Relaxed structures from a DFT study of a Ga dangling bond (backed by three N) near the interface of Al2SiO5 on GaN(0001)

They can include metastable forms and reference structures, such as a clean host or a free molecule. Learned potentials proposed many of the starting structures, and made any amorphous part.

A periodic cell (Al60Ga150H7N150O152Si30, charge -1), relaxed in HSE06:
549
Lattice="11.037 11.47 0 -11.92 11.47 0 0.5053 -0.5656 23.5528" pbc="T T T"
N -10.485 10.137 0.05
N -8.335 12.396 0.038
N 3.144 12.396 0.038
N 0.466 1.664 0.062
N 2.694 3.964 0.099
N -3.405 5.553 0.083
N -1.196 7.848 0.077
N -4.244 8.603 0.056
N 7.236 8.602 0.053
N 0.994 10.137 0.053
N -2.1 10.871 0.085
N 9.38 10.873 0.078
N 0.025 13.134 0.068
N 2.252 15.434 0.098
N -3.847 17.022 0.084
N -1.638 19.317 0.073
Ga 3.637 7.537 0.543
Ga -3.463 12.197 0.5
Ga 8.017 12.198 0.495
Ga -6.538 12.965 0.502
Ga 4.942 12.964 0.498
Ga 7.13 15.202 0.547
Ga 3.194 19.006 0.542
Ga -0.795 3.003 0.648
Ga 1.42 5.299 0.641
Ga -1.607 6.007 0.624
Ga -4.787 6.823 0.633
Ga -5.633 9.833 0.568
Ga 5.849 9.833 0.566
Ga -8.662 10.557 0.6
Ga 2.818 10.557 0.601
Ga -4.349 15.203 0.552
Ga -7.412 15.986 0.589
Ga 4.066 15.985 0.588
Ga 0.976 16.769 0.639
Ga -2.049 17.477 0.623
Ga -5.227 18.294 0.633
Ga 0.586 8.333 0.667
Ga -2.545 9.082 0.731
Ga -11.812 11.381 0.721
Ga -0.334 11.381 0.725
Ga -9.68 13.663 0.697
Ga 1.8 13.663 0.699
Ga -1.237 14.474 0.653
Ga 0.143 19.802 0.664
Ga -2.985 20.554 0.727
N -3.881 3.741 2.514
N -7.864 7.563 2.537
N 3.617 7.564 2.537
N -5.632 9.882 2.532
N 5.847 9.882 2.527
N -3.45 12.16 2.482
N 8.029 12.161 2.476
N -6.524 12.917 2.481
N 4.955 12.917 2.478
N -4.322 15.211 2.518
N -0.789 2.982 2.592
N 1.428 5.298 2.589
N -1.654 6.041 2.577
N -4.758 6.811 2.587
N 0.562 8.334 2.597
N -2.533 9.101 2.645
N -8.721 10.619 2.558
N 2.758 10.619 2.56
N -11.824 11.38 2.635
N -0.346 11.38 2.64
N -9.628 13.664 2.619
N 1.85 13.663 2.621
N -1.232 14.451 2.597
N -7.409 15.97 2.558
N 4.068 15.969 2.557
N 0.985 16.767 2.587
N -2.095 17.511 2.575
N -5.198 18.281 2.585
N 0.12 19.804 2.592
N -2.974 20.572 2.639
Ga -2.569 2.469 3.174
Ga 2.752 3.998 3.201
Ga -0.335 4.767 3.219
Ga -3.435 5.525 3.186
Ga -6.535 6.289 3.177
Ga 4.947 6.291 3.179
Ga 1.887 7.064 3.241
Ga -1.204 7.818 3.238
Ga -4.324 8.594 3.21
Ga 7.157 8.595 3.21
Ga -7.4 9.341 3.182
Ga 4.083 9.342 3.183
Ga -10.475 10.116 3.24
Ga 1.006 10.117 3.243
Ga -2.129 10.9 3.23
Ga 9.35 10.899 3.227
Ga -5.206 11.659 3.173
Ga 6.274 11.658 3.169
Ga -8.276 12.396 3.201
Ga 3.204 12.396 3.201
Ga -3.011 13.94 3.179
Ga -6.087 14.7 3.168
Ga 5.392 14.699 3.164
Ga 2.308 15.469 3.201
Ga -0.779 16.24 3.221
Ga -3.876 16.997 3.188
Ga 1.441 18.534 3.24
Ga -1.647 19.289 3.237
Ga 0.527 1.702 3.253
Ga 0.086 13.173 3.256
N -2.553 2.468 5.125
N -3.43 5.527 5.141
N -6.532 6.292 5.134
N 4.95 6.294 5.135
N -7.406 9.352 5.144
N 4.076 9.353 5.143
N -5.199 11.655 5.133
N 6.278 11.654 5.124
N -2.996 13.936 5.133
N -6.085 14.702 5.125
N 5.393 14.702 5.121
N -3.872 16.997 5.141
N 0.54 1.699 5.193
N 2.747 3.991 5.157
N -0.333 4.761 5.162
N 1.873 7.065 5.183
N -1.208 7.831 5.181
N -4.321 8.596 5.16
N 7.159 8.597 5.154
N -10.487 10.122 5.181
N 0.991 10.124 5.188
N -2.113 10.893 5.173
N 9.366 10.893 5.166
N -8.287 12.403 5.157
N 3.191 12.403 5.157
N 0.097 13.168 5.198
N 2.302 15.461 5.157
N -0.776 16.232 5.162
N 1.427 18.535 5.181
N -1.651 19.302 5.176
Ga 0.097 -0.089 5.831
Ga 2.312 2.211 5.815
Ga -0.79 2.977 5.789
Ga -3.88 3.737 5.766
Ga 4.514 4.515 5.777
Ga 1.435 5.273 5.798
Ga -1.66 6.037 5.778
Ga -4.771 6.801 5.769
Ga 6.713 6.807 5.778
Ga -7.837 7.57 5.8
Ga 3.649 7.572 5.803
Ga 0.559 8.344 5.83
Ga -2.553 9.101 5.797
Ga 8.926 9.102 5.805
Ga -5.65 9.869 5.791
Ga 5.836 9.868 5.796
Ga -8.724 10.62 5.824
Ga 2.762 10.62 5.824
Ga -0.344 11.383 5.832
Ga -3.438 12.163 5.796
Ga 8.041 12.162 5.791
Ga -6.528 12.928 5.782
Ga 4.954 12.925 5.78
Ga 1.872 13.681 5.813
Ga -1.233 14.452 5.792
Ga -4.321 15.212 5.771
Ga 4.07 15.981 5.773
Ga 0.989 16.745 5.801
Ga -2.103 17.513 5.785
Ga 0.111 19.815 5.834
N -0.781 2.98 7.735
N -3.879 3.738 7.716
N 4.506 4.517 7.726
N 1.438 5.279 7.743
N -1.647 6.041 7.719
N -4.775 6.801 7.717
N 6.71 6.805 7.721
N -7.836 7.566 7.743
N 3.649 7.569 7.745
N -2.548 9.096 7.748
N 8.933 9.099 7.742
N -5.653 9.872 7.742
N 5.832 9.873 7.742
N -3.424 12.16 7.743
N 8.049 12.167 7.726
N -6.538 12.935 7.727
N 4.94 12.936 7.724
N -1.224 14.451 7.739
N -4.319 15.205 7.721
N 4.06 15.983 7.723
N 0.992 16.749 7.745
N -2.092 17.514 7.719
N 0.097 -0.093 7.781
N 2.307 2.209 7.78
N 0.569 8.361 7.779
N -8.729 10.618 7.785
N 2.751 10.617 7.786
N -0.352 11.377 7.794
N 1.863 13.676 7.78
N 0.124 19.833 7.778
Ga -3.428 5.535 8.305
Ga -5.206 11.669 8.346
Ga 6.279 11.667 8.346
Ga -3.868 17.011 8.313
Ga 0.522 1.693 8.396
Ga -2.543 2.473 8.372
Ga 2.756 4.008 8.394
Ga -0.324 4.759 8.356
Ga -6.537 6.283 8.397
Ga 4.956 6.29 8.407
Ga 1.895 7.062 8.389
Ga -1.202 7.826 8.361
Ga -4.325 8.583 8.358
Ga 7.172 8.591 8.405
Ga -7.411 9.33 8.428
Ga 4.084 9.333 8.436
Ga -2.129 10.871 8.421
Ga 9.348 10.872 8.435
Ga -8.281 12.395 8.41
Ga 3.202 12.395 8.41
Ga 0.081 13.171 8.393
Ga -2.985 13.949 8.374
Ga -6.097 14.723 8.364
Ga 5.381 14.719 8.361
Ga 2.308 15.479 8.39
Ga -0.775 16.24 8.363
Ga 1.439 18.537 8.396
Ga -1.655 19.307 8.399
Ga -10.493 10.138 8.475
Ga 0.994 10.141 8.47
N -3.406 5.555 10.229
N -3.847 17.011 10.236
N -2.533 2.517 10.328
N -0.308 4.76 10.305
N 1.897 7.059 10.321
N -1.17 7.814 10.297
N -4.336 8.573 10.297
N 7.14 8.572 10.323
N -5.21 11.698 10.269
N 6.27 11.704 10.266
N -2.971 13.958 10.333
N -6.105 14.735 10.31
N 5.371 14.739 10.307
N -0.755 16.216 10.31
N 1.463 18.527 10.327
N -1.59 19.262 10.313
N 0.514 1.7 10.356
N 2.745 4.009 10.362
N -6.537 6.258 10.353
N 4.942 6.259 10.361
N -7.406 9.3 10.381
N 4.07 9.308 10.386
N -2.17 10.861 10.398
N 9.317 10.917 10.358
N -8.279 12.388 10.379
N 3.198 12.391 10.378
N 0.063 13.161 10.357
N 2.296 15.476 10.357
N -10.494 10.17 10.487
N 0.977 10.174 10.481
Ga -3.882 3.8 10.849
Ga -1.647 6.04 10.844
Ga 2.288 2.208 10.886
Ga -4.761 6.781 10.879
Ga 6.733 6.799 10.892
Ga 0.585 8.326 10.94
Ga -5.636 9.886 10.896
Ga 5.871 9.88 10.908
Ga 8.014 12.188 10.937
Ga -6.519 12.941 10.935
Ga 4.968 12.935 10.936
Ga 1.847 13.676 10.884
Ga -4.321 15.266 10.853
Ga 0.984 16.776 10.948
Ga -2.092 17.522 10.857
Ga -0.776 3.004 10.966
Ga 4.504 4.514 11.043
Ga 1.435 5.304 10.953
Ga -2.567 9.021 10.992
Ga -0.434 11.407 11.04
Ga 11.025 11.398 11.037
Ga -3.481 12.187 10.956
Ga -1.219 14.476 10.973
Ga 4.054 15.977 11.035
Ga 0.126 19.792 10.958
Ga -7.839 7.519 11.107
Ga 3.647 7.527 11.104
Ga -8.67 10.593 11.107
Ga 2.818 10.597 11.107
Ga 8.953 9.025 11.361
H -2.449 8.674 12.481
O -5.472 10.334 12.611
O 5.942 10.382 12.621
O -3.913 3.835 12.7
O -1.691 5.679 12.691
O -4.633 6.413 12.666
O 1.794 13.552 12.748
O -4.341 15.277 12.701
O -2.133 17.109 12.697
O -5.111 17.82 12.671
O 2.235 2.099 12.75
O 0.951 8.2 12.754
O -3.58 12.546 12.829
O 7.904 12.561 12.815
O -6.47 13.287 12.799
O 5.012 13.3 12.798
O 0.56 19.642 12.773
O -0.385 0.396 12.894
O -0.371 3.171 12.877
O 4.158 4.161 12.919
O 1.176 5.468 12.854
O 3.555 7.078 12.884
O -8.188 10.46 12.881
O 3.254 10.478 12.888
O -0.838 11.842 12.898
O -0.808 14.62 12.883
O 3.709 15.632 12.907
O 0.74 16.925 12.854
O 3.136 18.532 12.886
Al -4.813 13.723 13.415
Al 6.676 13.731 13.407
Al 0.611 1.787 13.51
Al -0.344 4.842 13.478
Al -3.29 5.433 13.494
Al 0.175 13.24 13.512
Al -0.778 16.296 13.479
Al -3.734 16.886 13.495
Al -8.059 13.714 13.601
Al 3.425 13.713 13.598
Al 2.15 6.656 13.785
Al 9.063 11.634 13.841
Al 1.699 18.145 13.765
Al -2.419 11.654 13.878
O -3.34 10.092 14.01
O 8.112 10.091 14.006
Si -5.025 10.074 14.095
Si 6.431 10.075 14.085
Si 0.548 8.823 14.187
Si 0.112 20.287 14.189
Al -5.129 7.044 14.265
Al 6.346 7.03 14.257
Si 4.271 4.765 14.447
Si -8.614 10.805 14.376
Si 2.852 10.814 14.389
Si 3.827 16.244 14.431
O -0.987 8.873 14.485
O -10.144 10.202 14.452
O 1.322 10.206 14.47
O -1.42 20.341 14.489
O -3.356 7.038 14.607
O -5.532 8.647 14.624
O 5.929 8.636 14.59
O -3.801 18.493 14.584
O -8.467 12.372 14.652
O 3.011 12.383 14.669
Al -2.649 8.632 14.845
Al 8.826 8.624 14.789
O 5.111 17.075 14.826
O -2.724 4.492 14.871
O 5.542 5.607 14.855
O -3.184 15.949 14.887
O 2.94 5.507 15.098
O 1.156 7.54 15.075
O -4.816 13.861 15.088
O 6.681 13.864 15.083
O -7.833 14.723 15.137
O 3.653 14.73 15.126
O 2.503 16.983 15.092
O 0.715 19.007 15.087
O 0.781 1.725 15.186
O -5.44 11.178 15.166
O 6.029 11.17 15.171
O 0.334 13.173 15.185
O -0.289 5.259 15.257
O -0.734 16.713 15.257
O 9.281 12.201 15.429
O -2.21 12.226 15.458
O -7.925 10.287 15.836
O 3.544 10.289 15.844
Si -1.714 4.764 16.02
Si -2.16 16.227 16.021
Al 0.103 6.761 16.428
O -2.866 9.23 16.417
O 8.595 9.184 16.386
Al -0.343 18.227 16.428
Al 1.073 0.824 16.562
Al -6.312 11.094 16.645
Al 5.169 11.088 16.648
Al 0.641 12.311 16.583
Si -5.248 13.903 16.583
Si 6.245 13.901 16.577
Al -8.29 13.868 16.739
Al 3.21 13.859 16.722
O -1.377 3.373 16.834
O -6.611 12.984 16.845
O 4.88 12.984 16.839
O -1.821 14.838 16.848
O -10.703 10.58 16.885
O 0.78 10.597 16.903
Al 2.328 16.502 16.945
O 1.766 3.51 16.958
Al 2.772 5.038 16.96
O -1.78 6.116 16.954
Al -2.429 12.835 17.002
Al 9.047 12.784 16.979
O 1.315 14.979 16.951
O -2.219 17.578 16.953
O -5.328 15.349 17.234
O 6.159 15.347 17.231
O -9.228 12.451 17.301
O 2.263 12.46 17.312
O 1.465 6.185 17.417
O -0.305 8.16 17.395
Al -8.82 10.636 17.384
Al 2.661 10.643 17.397
O 1.023 17.646 17.414
O -0.749 19.618 17.41
O -4.14 13.084 17.538
O 7.35 13.078 17.533
Al 0.221 3.235 17.669
O 3.996 3.878 17.75
O 3.89 6.606 17.704
Al -0.216 14.717 17.687
O 3.557 15.346 17.733
O 3.451 18.078 17.698
O -4.768 6.768 17.757
O 6.709 6.764 17.759
Si -3.331 9.697 17.831
Si 8.149 9.675 17.798
O -4.941 10.131 17.772
O 6.54 10.122 17.762
O -0.183 1.382 17.859
O -0.616 12.863 17.877
Si 0.402 9.429 17.979
Si -0.039 20.892 17.975
Al -3.043 6.73 18.228
O -9.446 9.05 18.191
O 2.031 9.055 18.2
O -7.264 10.795 18.208
O 4.22 10.797 18.213
O -2.549 11.185 18.229
O 8.942 11.165 18.19
Al -3.484 18.198 18.22
Al 1.968 18.784 18.446
Si -6.163 6.888 18.533
Si 5.317 6.887 18.535
Al 2.412 7.32 18.453
Al -6.375 15.543 18.602
Al 5.103 15.541 18.594
O -3.027 8.44 18.816
O 8.456 8.436 18.804
O -0.164 4.09 19.129
O -0.605 15.568 19.147
Al 5.452 10.048 19.212
Al -6.037 10.05 19.215
O -0.234 10.197 19.212
Al -1.169 11.622 19.247
Al 10.307 11.616 19.234
O -0.665 21.671 19.207
O -2.634 5.312 19.274
O -6.508 8.295 19.283
O 4.97 8.296 19.281
O -3.08 16.78 19.272
Al -4.383 13.2 19.398
Al 7.095 13.201 19.394
O -2.32 2.546 19.473
O -2.757 14.014 19.465
O 5.364 5.574 19.562
O 5.747 14.281 19.645
O 4.923 17.042 19.556
Si -1.703 4.088 19.654
O -5.728 14.284 19.652
Si -2.15 15.558 19.66
O 6.67 11.546 19.973
O -4.823 11.551 19.982
O 2.068 6.958 20.058
O 1.628 18.425 20.053
O -0.792 0.899 20.888
O -1.233 12.373 20.901
O -6.13 10.016 21.078
O 5.354 10.019 21.074
O 1.418 2.57 21.326
O -1.334 3.816 21.283
O 2.322 4.727 21.328
O -2.086 7.304 21.319
O -10.176 11.095 21.316
O 1.299 11.095 21.318
O 7.217 13.45 21.349
O 0.976 14.038 21.326
O -1.784 15.286 21.288
O 1.88 16.195 21.325
O -2.528 18.771 21.315
O -5.128 7.486 21.359
O 6.349 7.489 21.358
O -8.556 9.036 21.376
O 2.925 9.042 21.377
O -3.448 9.84 21.354
O 8.036 9.838 21.352
O -4.257 13.454 21.351
O -7.314 14.092 21.427
O 4.164 14.09 21.424
Al -2.042 2.148 21.52
Al -5.82 5.869 21.517
Al 5.659 5.871 21.519
O 0.295 6.03 21.489
Si 2.41 6.357 21.507
O 4.044 6.681 21.515
Al -6.874 8.431 21.538
Al 4.606 8.436 21.538
O 0.234 8.647 21.47
Si -4.728 10.792 21.483
Si 6.758 10.792 21.479
Al -2.483 13.617 21.532
Si -5.682 14.407 21.521
Si 5.795 14.404 21.519
O -5.231 15.949 21.51
O 6.247 15.947 21.506
O -0.144 17.501 21.488
Si 1.966 17.826 21.503
O 3.603 18.147 21.513
O -0.21 20.117 21.467
Al 0.467 4.234 21.604
Al 0.024 15.704 21.598
Al -3.553 8.127 21.712
Al 7.927 8.126 21.71
Al 0.828 0.99 21.758
Al 3.048 3.208 21.809
Si -9.96 9.59 21.83
Si 1.519 9.591 21.833
Al 0.387 12.461 21.766
Al 2.606 14.678 21.808
Si -0.602 7.317 21.876
Si -1.044 18.786 21.873
H -2.939 5.004 22.617
H -1.591 10.225 22.622
H 9.89 10.228 22.615
H -7.883 11.831 22.573
H 3.595 11.831 22.573
H -3.381 16.469 22.618
N -4.744 11.127 23.255
N 6.737 11.127 23.251
N -2.011 1.935 23.422
N 2.313 6.525 23.381
N -2.453 13.403 23.43
N -5.607 14.161 23.424
N 5.871 14.161 23.422
N 1.871 17.994 23.378
N 0.212 4.174 23.531
N -6.007 5.715 23.539
N 5.471 5.716 23.539
N -6.85 8.74 23.502
N 4.629 8.741 23.501
N -0.23 15.642 23.529
